Relaxed crystal structures

Rb2(NO2)I (Cm), relaxed in r2SCAN+rVV10:
{"group": "Cm", "cell": {"a": 8.596, "b": 5.613, "c": 7.957, "beta": 112.61}, "sites": [["I", "2a", 0, 0, 0], ["Rb", "2a", 0.7475, 0, 0.2895], ["Rb", "2a", 0.2601, 0, 0.735], ["N", "2a", 0.4573, 0, 0.489], ["O", "4b", 0.5329, 0.1892, 0.4827]]}

Rb2(NO2)Br (Cm), relaxed in r2SCAN+rVV10:
{"group": "Cm", "cell": {"a": 8.362, "b": 5.337, "c": 7.698, "beta": 110.75}, "sites": [["Br", "2a", 0, 0, 0], ["Rb", "2a", 0.7417, 0, 0.2728], ["Rb", "2a", 0.2682, 0, 0.7554], ["N", "2a", 0.4498, 0, 0.4765], ["O", "4b", 0.5327, 0.199, 0.4869]]}

Rb2(NO2)Cl (Amm2), relaxed in r2SCAN+rVV10:
{"group": "Amm2", "cell": {"a": 7.327, "b": 6.263, "c": 5.646}, "sites": [["Rb", "4c", 0.2513, 0, 0], ["N", "2a", 0, 0, 0.5051], ["Cl", "2b", 0.5, 0, 0.4998], ["O", "4d", 0, 0.1681, 0.3835]]}

Rb2(NO2)Br (Amm2), relaxed in r2SCAN+rVV10:
{"group": "Amm2", "cell": {"a": 7.507, "b": 6.315, "c": 5.806}, "sites": [["Rb", "4c", 0.2432, 0, 0], ["N", "2a", 0, 0, 0.4982], ["Br", "2b", 0.5, 0, 0.4998], ["O", "4d", 0, 0.1669, 0.38]]}

Rb3(NO2)I2 (P1), relaxed in r2SCAN+rVV10:
{"group": "P1", "cell": {"a": 5.097, "b": 5.175, "c": 11.624, "alpha": 90.6, "beta": 90.43, "gamma": 63.72}, "sites": [["Rb", "1a", 0, 0, 0], ["I", "1a", 0.6612, 0.6573, 0.1751], ["Rb", "1a", 0.3215, 0.3069, 0.3583], ["N", "1a", 0.9226, -0.013, 0.4851], ["O", "1a", 0.8467, 0.2527, 0.4787], ["O", "1a", 0.1921, 0.8299, 0.4951], ["Rb", "1a", 0.6765, 0.6888, 0.6439], ["I", "1a", 0.3382, 0.3412, 0.8176]]}

Rb3(NO2)I2 (C2), relaxed in r2SCAN+rVV10:
{"group": "C2", "cell": {"a": 9.343, "b": 5.032, "c": 11.724, "beta": 92.63}, "sites": [["Rb", "2a", 0, 0, 0], ["Rb", "4c", 0.166, 0.501, 0.3551], ["N", "2b", 0, 0.1226, 0.5], ["I", "4c", 0.1643, 0.5, 0.8221], ["O", "4c", 0.106, 0.9908, 0.4704]]}

Rb2(NO2)Br (C2), relaxed in r2SCAN:
{"group": "C2", "cell": {"a": 9.072, "b": 4.895, "c": 7.919, "beta": 108.15}, "sites": [["Br", "2a", 0, 0, 0], ["Rb", "4c", 0.7483, 0.0018, 0.2554], ["N", "2b", 0, 0.6306, 0.5], ["O", "4c", 0.1228, 0.4946, 0.5577]]}

Rb4(NO2)I3 (C2), relaxed in r2SCAN:
{"group": "C2", "cell": {"a": 9.335, "b": 5.11, "c": 16.644, "beta": 102.65}, "sites": [["I", "2a", 0, 0, 0], ["Rb", "4c", 0.3789, 0, 0.1311], ["I", "4c", 0.7578, 0, 0.2622], ["Rb", "4c", 0.131, 0.0012, 0.3933], ["N", "2b", 0, 0.6206, 0.5], ["O", "4c", 0.0997, 0.4909, 0.4788]]}

Rb4K3NaO4 (P-43m), relaxed in r2SCAN:
{"group": "P-43m", "cell": {"a": 6.472}, "sites": [["Na", "1a", 0, 0, 0], ["Rb", "1b", 0.5, 0.5, 0.5], ["Rb", "3c", 0, 0.5, 0.5], ["K", "3d", 0.5, 0, 0], ["O", "4e", 0.2369, 0.2369, 0.2369]]}

Rb3(NO2)Br2 (P1), relaxed in r2SCAN+rVV10:
{"group": "P1", "cell": {"a": 4.746, "b": 4.938, "c": 11.963, "alpha": 92.1, "beta": 95.04, "gamma": 58.87}, "sites": [["Rb", "1a", 0, 0, 0], ["Br", "1a", 0.3588, 0.336, 0.1653], ["Rb", "1a", 0.716, 0.6725, 0.333], ["N", "1a", 0.8937, 0.1133, 0.5064], ["O", "1a", 0.0828, 0.0241, 0.4287], ["O", "1a", 0.8545, 0.9046, 0.5471], ["Rb", "1a", 0.2892, 0.3301, 0.6658], ["Br", "1a", 0.6397, 0.6644, 0.8313]]}
